Relaxed structures: amorphous Si52B35Al13 oxide

A learned potential made each cell by melting and quenching, and DFT then relaxed it at 0 K.

A cell of the glass, with its volume free (Al5B13O65Si19), relaxed in r2SCAN+rVV10:
102
Lattice="11.4671 0 0 0 11.4671 0 0 0 11.4671" pbc="T T T"
B 10.26 5.648 0.155
O 1.072 2.564 0.276
O 5.811 7.02 0.402
Si 6.175 5.434 0.571
O 9.629 9.217 0.616
B 9.933 7.93 0.923
O 11.035 5.289 1.224
O 5.977 9.239 1.268
B 6.142 7.91 1.421
O 5.089 4.644 1.502
O 7.498 5.499 1.569
Si 1.108 2.052 1.807
O 6.407 0.322 1.897
O 1.662 0.581 1.864
O 10.222 7.584 2.214
Si 5.507 10.452 2.249
O 3.97 10.689 2.151
O 8.844 1.294 2.266
O 1.589 9.078 2.278
O 11.041 2.058 2.383
Si 11.181 6.29 2.506
B 10.148 1.073 2.63
O 6.827 2.879 2.593
O 1.976 3.184 2.598
O 6.619 7.412 2.644
Al 2.316 10.65 2.594
Si 7.319 1.369 2.693
B 6.933 6.085 2.712
O 1.217 6.763 2.775
Si 5.667 3.969 2.869
B 1.844 7.977 2.988
O 10.528 11.362 3.227
O 4.491 3.195 3.606
O 6.413 5.231 3.671
O 10.553 5.485 3.754
O 5.911 10.145 3.805
O 8.503 10.211 3.818
Si 2.887 3.301 3.916
B 9.87 10.321 3.862
O 2.769 8.005 4.033
O 7.223 0.977 4.371
O 2.013 10.821 4.355
O 2.726 4.761 4.618
O 10.611 9.48 4.617
Si 7.184 10.689 4.584
O 2.541 2.169 4.961
B 10.357 5.491 5.078
Al 0.617 10.134 5.182
O 9.244 4.753 5.509
Al 2.168 0.66 5.596
Si 3.003 8.183 5.603
O 9.464 1.774 5.822
O 0.325 0.324 5.87
Al 7.763 1.979 5.9
O 11.202 6.128 5.937
O 7.133 3.786 6.044
B 8.008 4.94 5.975
Si 3.246 5.126 6.101
O 4.098 9.196 6.092
O 7.148 10.467 6.138
O 4.794 4.549 6.245
O 1.465 8.862 6.209
O 3.181 6.72 6.3
O 7.534 6.09 6.53
Si 10.78 1.365 6.651
O 0.261 2.662 6.903
B 5.898 4.146 6.871
O 2.831 0.107 7.025
O 6.887 1.317 7.199
O 2.308 4.404 7.191
Al 3.798 10.242 7.501
Si 6.704 11.218 7.547
Si 11.13 6.33 7.567
Si 1.013 3.731 7.862
Si 8.074 6.889 7.878
O 9.677 6.921 7.885
Si 1.341 8.834 7.942
O 10.327 0.62 8.011
O 7.508 8.385 7.963
O 5.302 10.782 8.112
O 6.074 4.05 8.193
O 11.371 4.877 8.219
O 0.771 7.334 8.154
O 0.189 9.888 8.35
O 2.777 9.158 8.493
O 7.81 10.664 8.615
B 7.919 9.344 8.873
O 7.568 5.995 9.105
Si 11.061 11.182 9.14
O 1.473 3.052 9.236
O 8.387 3.441 9.368
Si 7.131 4.469 9.354
O 0.701 0.628 9.888
O 8.474 8.92 10.05
O 10.477 2.598 10.067
B 9.567 3.593 10.092
Si 0.581 2.199 10.28
O 10.067 10.678 10.297
O 6.349 4.514 10.753
O 9.708 4.759 10.768
B 9.379 9.621 10.793
O 9.973 6.978 11.389

A cell of the glass, with its volume free (Al5B13O65Si19), relaxed in r2SCAN+rVV10:
102
Lattice="11.448 0 0 0 11.448 0 0 0 11.448" pbc="T T T"
O 7.445 1.989 0.126
Si 6.258 5.556 0.053
O 9.25 8.924 0.176
Si 11.002 1.537 0.439
O 11.351 6.942 0.383
O 2.858 7.063 0.449
B 11.102 5.655 0.59
Si 2.418 8.635 0.612
O 6.342 4.181 0.834
B 6.609 8.027 1.008
O 5.038 1.85 1.085
Si 6.453 2.628 1.246
O 6.586 6.676 1.182
O 10.882 0.186 1.3
O 10.498 2.784 1.346
Si 8.963 8.846 1.767
O 7.336 8.801 1.878
O 10.786 5.299 1.955
O 2.174 9.13 2.112
B 9.993 11.405 2.332
O 9.582 10.098 2.521
Si 10.263 3.699 2.603
O 9.561 7.53 2.553
O 6.955 2.631 2.772
O 8.778 4.116 3.024
O 0.775 7.225 3.043
Si 10.763 6.634 3.12
O 9.531 0.9 3.162
B 7.468 3.8 3.317
Si 1.738 8.459 3.532
O 11.245 3.525 3.847
O 6.663 4.607 4.026
O 3.003 7.923 4.289
O 0.772 9.433 4.38
O 10.578 5.892 4.538
O 5.465 9.296 4.638
B 6.488 10.009 4.594
O 7.509 10.724 4.551
Al 8.936 0.342 4.724
O 1.053 0.661 4.696
O 5.446 6.537 4.701
B 6.454 5.698 4.869
Si 11.338 4.544 5.147
Al 4.465 7.894 5.175
Si 0.33 10.712 5.268
O 10.196 10.816 5.405
O 1.456 4.807 5.464
O 8.376 1.733 5.554
O 3.587 3.786 5.842
O 6.056 2.091 5.996
Al 4.402 2.309 6.009
O 7.321 5.851 5.957
O 3.388 0.965 6.134
B 7.373 2.442 6.07
Si 1.783 0.864 6.182
B 2.447 4.344 6.305
O 10.564 3.966 6.413
O 1.166 10.859 6.706
O 7.695 3.606 6.754
O 4.079 8.201 6.83
B 7.69 4.925 6.869
O 1.196 2.157 6.953
Al 11.085 2.697 7.468
O 2.334 4.578 7.678
O 10.19 1.367 8.04
O 8.042 5.46 8.138
Si 4.522 8.006 8.33
O 5.797 7.043 8.4
Al 7.37 6.934 8.946
O 0.194 3.793 8.999
Si 1.887 4.044 9.101
O 4.896 9.412 9.122
O 7.885 0.962 9.205
O 8.249 8.356 9.193
Si 9.492 0.677 9.288
O 3.372 7.309 9.287
O 7.165 3.561 9.402
B 8.069 4.599 9.384
O 9.715 10.535 9.503
O 2.458 2.622 9.599
O 9.407 4.242 9.629
O 10.766 8.066 9.798
O 5.412 1.831 9.898
B 10.684 4.279 9.923
Si 7.024 2.074 9.978
Si 9.449 9.022 9.993
O 2.257 5.139 10.221
O 7.478 5.742 10.363
Si 3.348 6.305 10.542
O 10.055 1.456 10.603
B 2.191 1.785 10.657
Si 4.997 9.629 10.713
O 4.807 5.658 10.819
B 0.121 7.947 10.886
O 3.143 0.88 11.009
Si 4.735 1.039 11.148
O 11.171 4.693 11.12
O 1.087 8.844 11.144
O 5.523 11.079 11.162
O 5.986 8.509 11.343
O 1.042 1.864 11.371
O 3.563 9.527 11.413
